Relaxed structures: P-6m2 TaN(11-20) on P63/mmc CuS(0001)

6 cells of TaN(11-20) on 7 of CuS(0001), with [1-10-3] along [5-4-10]; the film is strained by −0.4% and −2.1% in the plane and +0.8% along its normal. The learned potential PET-MAD placed the film on the substrate, for up to three pairs of terminations. DFT then relaxed up to 6 Å on each side of the interface, with the rest of the substrate held and the rest of the film rigid, and the same atoms of each slab alone.

The interface (42 Cu, 48 N, 42 S and 48 Ta atoms), relaxed in r2SCAN+rVV10:
180
Lattice="-1.8775 9.7557 0 -7.5099 -6.5038 0 0 0 40.32" pbc="T T F"
Cu -7.516 -4.341 7.048
Cu -5.638 -1.089 7.048
Cu -1.883 -1.089 7.048
Cu -7.516 2.163 7.048
Cu -3.761 2.163 7.048
Cu -5.638 5.415 7.048
Cu -1.883 5.415 7.048
S -7.516 -2.173 7.062
S -3.761 -2.173 7.062
S -5.638 1.079 7.062
S -1.883 1.079 7.062
S -7.516 4.331 7.062
S -3.761 4.331 7.062
S -1.883 7.582 7.062
Cu -7.507 -2.171 9.338
Cu -3.752 -2.171 9.338
Cu -5.629 1.081 9.338
Cu -1.874 1.081 9.338
Cu -7.507 4.333 9.338
Cu -3.752 4.333 9.338
Cu -1.874 7.585 9.338
S -5.631 -3.256 10.079
S -7.508 -0.004 10.079
S -3.753 -0.004 10.079
S -9.386 3.248 10.079
S -5.631 3.248 10.079
S -1.876 3.248 10.079
S -3.753 6.5 10.079
S -5.632 -3.252 12.176
S -7.51 0 12.176
S -3.755 0 12.176
S 0 0 12.176
S -5.632 3.252 12.176
S -1.877 3.252 12.176
S -3.755 6.504 12.176
Cu -7.51 -4.336 12.871
Cu -5.632 -1.084 12.871
Cu -1.877 -1.084 12.871
Cu -7.51 2.168 12.871
Cu -3.755 2.168 12.871
Cu -5.632 5.42 12.871
Cu -1.877 5.42 12.871
S -7.51 -4.336 15.194
Cu -7.51 -2.168 15.194
Cu -3.755 -2.168 15.194
S -5.632 -1.084 15.194
S -1.877 -1.084 15.194
Cu -5.632 1.084 15.194
Cu -1.877 1.084 15.194
S -7.51 2.168 15.194
S -3.755 2.168 15.194
Cu -7.51 4.336 15.194
Cu -3.755 4.336 15.194
S -5.632 5.42 15.194
S -1.877 5.42 15.194
Cu -1.877 7.588 15.194
Cu -7.569 2.025 17.45
Cu -7.605 -4.498 17.537
Cu -1.911 5.391 17.471
Cu -5.86 -1.02 17.628
Cu -1.999 -1.032 17.579
Cu -5.78 5.418 17.69
Cu -3.874 2.095 17.955
S -5.804 -3.222 18.069
S -5.774 3.23 18.135
S -3.831 6.453 18.084
S -1.938 3.236 18.229
S -3.921 -0.109 18.33
S -1.865 9.652 18.317
S -7.683 0.026 18.395
S -3.194 6.974 20.043
Cu -6.578 -2.896 20.135
S -1.288 3.607 20.182
Cu -6.455 3.72 20.201
S -8.528 2.871 20.321
Cu -4.281 -0.281 20.518
Cu -8.25 0.42 20.637
S -4.741 -3.784 21.149
S -2.587 1.154 21.2
Cu -2.624 5.145 21.249
S -4.492 3.726 21.306
Cu -2.924 -2.487 21.44
S -6.358 -0.934 21.409
Cu -0.305 0.734 21.836
Ta -6.165 4.305 23.029
Ta -6.183 -3.186 23.06
Ta -8.06 -1.058 23.122
Ta -4.277 2.1 23.072
Ta -2.41 7.578 23.089
N -6.429 -5.33 23.197
Ta -2.44 -0.08 23.185
N -2.626 5.502 23.237
N -2.627 -2.122 23.29
N -6.367 2.228 23.257
N -0.741 3.387 23.253
N -4.483 0.066 23.352
N -4.574 -3.781 24.509
N -8.305 0.584 24.544
Ta -0.476 1.679 24.524
Ta -7.975 2.746 24.539
N -4.565 3.808 24.525
Ta -2.357 3.825 24.539
Ta -4.248 5.973 24.548
N -6.435 -1.593 24.568
Ta -4.259 -1.604 24.598
N -0.786 -0.525 24.57
Ta -6.096 0.588 24.564
N -2.679 1.654 24.555
N -6.447 -5.399 26.035
Ta -6.131 -3.23 26.046
Ta -4.243 2.196 26.048
N -0.813 3.271 26.05
Ta -6.126 4.36 26.028
N -2.695 5.435 26.043
Ta -2.364 7.614 26.034
N -2.688 -2.16 26.065
Ta -8.003 -1.057 26.05
N -4.567 0.019 26.084
Ta -2.365 0.025 26.069
N -6.444 2.189 26.054
N -4.566 -3.776 27.52
N -6.445 -1.605 27.527
Ta -4.249 -1.606 27.526
N -0.803 -0.523 27.526
N -8.321 0.567 27.523
Ta -6.127 0.567 27.524
N -2.684 1.651 27.528
Ta -0.492 1.65 27.514
Ta -8.004 2.735 27.514
N -4.564 3.816 27.521
Ta -2.37 3.819 27.514
Ta -4.25 5.982 27.515
N -6.438 -5.395 28.999
Ta -6.128 -3.23 29.005
N -2.683 -2.143 28.999
Ta -8.005 -1.062 29.005
N -4.561 0.025 28.999
Ta -2.373 0.022 29.005
N -6.438 2.193 28.999
Ta -4.25 2.19 29.005
N -0.806 3.277 28.999
Ta -6.128 4.358 29.005
N -2.683 5.445 28.999
Ta -2.373 7.61 29.005
N -4.568 -3.775 30.452
N -6.446 -1.607 30.452
Ta -4.252 -1.607 30.467
N -0.813 -0.523 30.452
N -8.323 0.561 30.452
Ta -6.13 0.561 30.467
N -2.691 1.645 30.452
Ta -0.497 1.645 30.467
Ta -8.007 2.729 30.467
N -4.568 3.813 30.452
Ta -2.375 3.813 30.467
Ta -4.252 5.981 30.467
N -6.448 -5.403 31.966
Ta -6.12 -3.224 31.987
N -2.693 -2.151 31.966
Ta -7.998 -1.056 31.987
N -4.57 0.017 31.966
Ta -2.365 0.028 31.987
N -6.448 2.185 31.966
Ta -4.243 2.196 31.987
N -0.815 3.268 31.966
Ta -6.12 4.364 31.987
N -2.693 5.437 31.966
Ta -2.365 7.616 31.987
N -4.51 -3.726 33.288
Ta -4.338 -1.673 33.34
N -6.387 -1.558 33.288
N -0.755 -0.474 33.288
Ta -6.215 0.495 33.34
N -8.264 0.61 33.288
Ta -0.583 1.579 33.34
N -2.632 1.694 33.288
Ta -8.093 2.663 33.34
Ta -2.46 3.747 33.34
N -4.51 3.862 33.288
Ta -4.338 5.915 33.34

The strained slab of P-6m2 TaN(11-20) alone (48 N and 48 Ta atoms), relaxed in r2SCAN+rVV10:
96
Lattice="-1.8775 9.7557 0 -7.5099 -6.5038 0 0 0 24" pbc="T T F"
Ta -6.173 -3.262 6.903
Ta -8.051 -1.094 6.903
Ta -2.418 -0.01 6.903
Ta -4.296 2.158 6.903
Ta -6.173 4.326 6.903
Ta -2.418 7.578 6.903
N -6.34 -5.299 6.969
N -2.585 -2.047 6.969
N -4.462 0.121 6.969
N -6.34 2.289 6.969
N -0.708 3.373 6.969
N -2.585 5.54 6.969
N -4.53 -3.735 8.287
N -6.407 -1.567 8.287
Ta -4.219 -1.566 8.282
N -0.775 -0.483 8.287
N -8.285 0.601 8.287
Ta -6.096 0.601 8.282
N -2.652 1.685 8.287
Ta -0.464 1.685 8.282
Ta -7.974 2.769 8.282
N -4.53 3.853 8.287
Ta -2.342 3.853 8.282
Ta -4.219 6.021 8.282
N -6.426 -5.379 9.79
Ta -6.105 -3.201 9.782
N -2.671 -2.127 9.79
Ta -7.982 -1.033 9.782
N -4.549 0.041 9.79
Ta -2.35 0.051 9.782
N -6.426 2.209 9.79
Ta -4.228 2.219 9.782
N -0.794 3.293 9.79
Ta -6.105 4.387 9.782
N -2.671 5.461 9.79
Ta -2.35 7.639 9.782
N -4.546 -3.749 11.262
N -6.423 -1.581 11.262
Ta -4.231 -1.579 11.253
N -0.791 -0.497 11.262
N -8.301 0.587 11.262
Ta -6.108 0.589 11.253
N -2.668 1.671 11.262
Ta -0.475 1.673 11.253
Ta -7.985 2.757 11.253
N -4.546 3.839 11.262
Ta -2.353 3.841 11.253
Ta -4.231 6.009 11.253
N -6.42 -5.371 12.736
Ta -6.109 -3.206 12.742
N -2.665 -2.119 12.736
Ta -7.987 -1.038 12.742
N -4.542 0.049 12.736
Ta -2.354 0.046 12.742
N -6.42 2.217 12.736
Ta -4.232 2.214 12.742
N -0.787 3.301 12.736
Ta -6.109 4.382 12.742
N -2.665 5.469 12.736
Ta -2.354 7.633 12.742
N -4.55 -3.751 14.188
N -6.427 -1.583 14.188
Ta -4.234 -1.583 14.204
N -0.795 -0.499 14.188
N -8.305 0.585 14.188
Ta -6.111 0.585 14.204
N -2.672 1.669 14.188
Ta -0.479 1.669 14.204
Ta -7.989 2.753 14.204
N -4.55 3.837 14.188
Ta -2.356 3.837 14.204
Ta -4.234 6.005 14.204
N -6.429 -5.379 15.702
Ta -6.102 -3.2 15.723
N -2.674 -2.127 15.702
Ta -7.979 -1.032 15.723
N -4.552 0.041 15.702
Ta -2.347 0.052 15.723
N -6.429 2.209 15.702
Ta -4.224 2.22 15.723
N -0.797 3.292 15.702
Ta -6.102 4.388 15.723
N -2.674 5.46 15.702
Ta -2.347 7.64 15.723
N -4.491 -3.702 17.024
N -6.369 -1.534 17.024
N -0.736 -0.45 17.024
N -8.246 0.634 17.024
N -2.614 1.718 17.024
N -4.491 3.886 17.024
Ta -4.319 -1.649 17.076
Ta -6.197 0.519 17.076
Ta -0.564 1.603 17.076
Ta -8.074 2.687 17.076
Ta -2.442 3.771 17.076
Ta -4.319 5.939 17.076

The interface (42 Cu, 48 N, 42 S and 48 Ta atoms), relaxed in r2SCAN+rVV10:
180
Lattice="-1.8775 9.7557 0 -7.5099 -6.5038 0 0 0 40.32" pbc="T T F"
Cu -7.535 -4.348 7.124
Cu -5.657 -1.096 7.124
Cu -1.903 -1.096 7.124
Cu -7.535 2.156 7.124
Cu -3.78 2.156 7.124
Cu -5.657 5.407 7.124
Cu -1.903 5.407 7.124
S -5.656 -3.265 7.322
S -7.534 -0.014 7.322
S -3.779 -0.014 7.322
S -0.024 -0.013 7.322
S -5.656 3.238 7.322
S -1.901 3.238 7.322
S -3.779 6.49 7.322
S -5.655 -3.251 9.509
S -7.533 0.001 9.509
S -3.778 0.001 9.509
S -0.023 0.001 9.509
S -5.655 3.253 9.509
S -1.9 3.253 9.509
S -3.778 6.505 9.509
Cu -7.534 -2.167 10.196
Cu -3.779 -2.167 10.196
Cu -5.657 1.084 10.196
Cu -1.902 1.084 10.196
Cu -7.534 4.336 10.196
Cu -3.779 4.336 10.196
Cu -1.902 7.588 10.196
Cu -7.51 -4.336 12.504
S -7.51 -2.168 12.504
S -3.755 -2.168 12.504
Cu -5.632 -1.084 12.504
Cu -1.877 -1.084 12.504
S -5.632 1.084 12.504
S -1.877 1.084 12.504
Cu -7.51 2.168 12.504
Cu -3.755 2.168 12.504
S -7.51 4.336 12.504
S -3.755 4.336 12.504
Cu -5.632 5.42 12.504
Cu -1.877 5.42 12.504
S -1.877 7.588 12.504
Cu -7.51 -2.168 14.827
Cu -3.755 -2.168 14.827
Cu -5.632 1.084 14.827
Cu -1.877 1.084 14.827
Cu -7.51 4.336 14.827
Cu -3.755 4.336 14.827
Cu -1.877 7.588 14.827
S -5.632 -3.252 15.522
S -7.51 0 15.522
S -3.755 0 15.522
S 0 0 15.522
S -5.632 3.252 15.522
S -1.877 3.252 15.522
S -3.755 6.504 15.522
S -5.637 -3.259 17.644
S -3.755 0.014 17.601
S -1.88 3.226 17.636
S -5.642 3.286 17.629
S -3.76 6.51 17.613
S -1.9 9.733 17.643
S -7.503 0.023 17.652
Cu -1.886 5.41 18.075
Cu -7.51 -4.359 18.229
Cu -5.609 -1.092 18.228
Cu -3.796 2.191 18.221
Cu -1.935 -1.084 18.285
Cu -7.506 2.205 18.334
Cu -5.627 5.436 18.308
Cu -3.963 4.211 20.294
S -3.609 2.021 20.396
S -1.601 -1.244 20.477
S -5.821 -0.887 20.467
Cu -3.733 -1.411 20.585
S -5.481 5.805 20.553
Cu -5.632 1.346 20.841
S -7.571 2.598 20.765
S -7.411 -4.329 21.04
Cu -1.853 0.856 21.091
S -1.889 4.983 21.107
Cu -7.214 -2.147 21.68
Cu -6.229 4.012 21.737
Cu -2.413 7.072 21.791
Ta -7.125 -5.925 22.918
Ta -3.406 -2.72 22.937
Ta -5.277 -0.496 22.952
Ta -7.162 1.629 23.024
Ta -1.511 2.777 22.95
Ta -3.424 4.912 23.021
N -5.461 -2.604 23.145
N -1.71 0.683 23.14
N -7.346 -0.406 23.189
N -3.575 2.847 23.216
N -5.482 4.939 23.232
N -1.727 8.239 23.186
N -7.416 -4.264 24.406
Ta -5.233 -4.267 24.448
Ta -7.08 -2.085 24.447
N -3.654 -1.02 24.387
Ta -1.467 -1.011 24.441
N -5.528 1.143 24.441
Ta -3.325 1.177 24.434
N -1.78 4.421 24.441
N -7.436 3.308 24.461
Ta -5.212 3.307 24.475
N -3.683 6.565 24.47
Ta -1.464 6.576 24.474
Ta -7.104 -5.895 25.927
N -5.544 -2.651 25.944
Ta -3.351 -2.644 25.931
Ta -5.217 -0.472 25.933
N -1.786 0.599 25.938
Ta -1.469 2.781 25.929
N -7.419 -0.482 25.956
Ta -7.108 1.688 25.96
N -3.671 2.769 25.964
N -5.553 4.932 25.965
Ta -3.354 4.943 25.958
N -1.799 8.189 25.953
N -7.423 -4.272 27.415
Ta -5.232 -4.272 27.414
Ta -7.106 -2.104 27.413
N -3.664 -1.022 27.413
Ta -1.474 -1.019 27.41
N -5.541 1.143 27.423
Ta -3.349 1.147 27.411
N -7.427 3.315 27.423
Ta -5.231 3.315 27.423
N -1.787 4.396 27.419
N -3.67 6.568 27.424
Ta -1.475 6.567 27.421
Ta -7.109 -5.9 28.902
N -5.542 -2.645 28.896
Ta -3.354 -2.648 28.902
N -7.419 -0.477 28.896
Ta -5.232 -0.48 28.902
N -1.787 0.607 28.896
Ta -7.109 1.688 28.902
N -3.664 2.775 28.896
Ta -1.477 2.772 28.902
N -5.542 4.943 28.896
Ta -3.354 4.94 28.902
N -1.787 8.195 28.896
N -7.427 -4.276 30.348
N -3.672 -1.024 30.348
N -5.549 1.143 30.348
N -7.427 3.311 30.348
N -1.794 4.395 30.348
N -3.672 6.563 30.348
Ta -5.233 -4.276 30.364
Ta -7.111 -2.109 30.364
Ta -1.478 -1.024 30.364
Ta -3.356 1.143 30.364
Ta -5.233 3.311 30.364
Ta -1.478 6.563 30.364
Ta -7.101 -5.893 31.884
N -5.552 -2.653 31.863
Ta -3.346 -2.641 31.884
N -7.429 -0.485 31.863
Ta -5.224 -0.473 31.884
N -1.797 0.599 31.863
Ta -7.101 1.695 31.884
N -3.674 2.767 31.863
Ta -1.469 2.779 31.884
N -5.552 4.935 31.863
Ta -3.346 4.947 31.884
N -1.797 8.187 31.863
Ta -5.319 -4.342 33.236
N -7.368 -4.227 33.184
Ta -7.197 -2.174 33.236
Ta -1.564 -1.09 33.236
N -3.613 -0.975 33.184
Ta -3.441 1.078 33.236
N -5.491 1.192 33.184
Ta -5.319 3.246 33.236
N -7.368 3.36 33.184
N -1.736 4.444 33.184
Ta -1.564 6.497 33.236
N -3.613 6.612 33.184
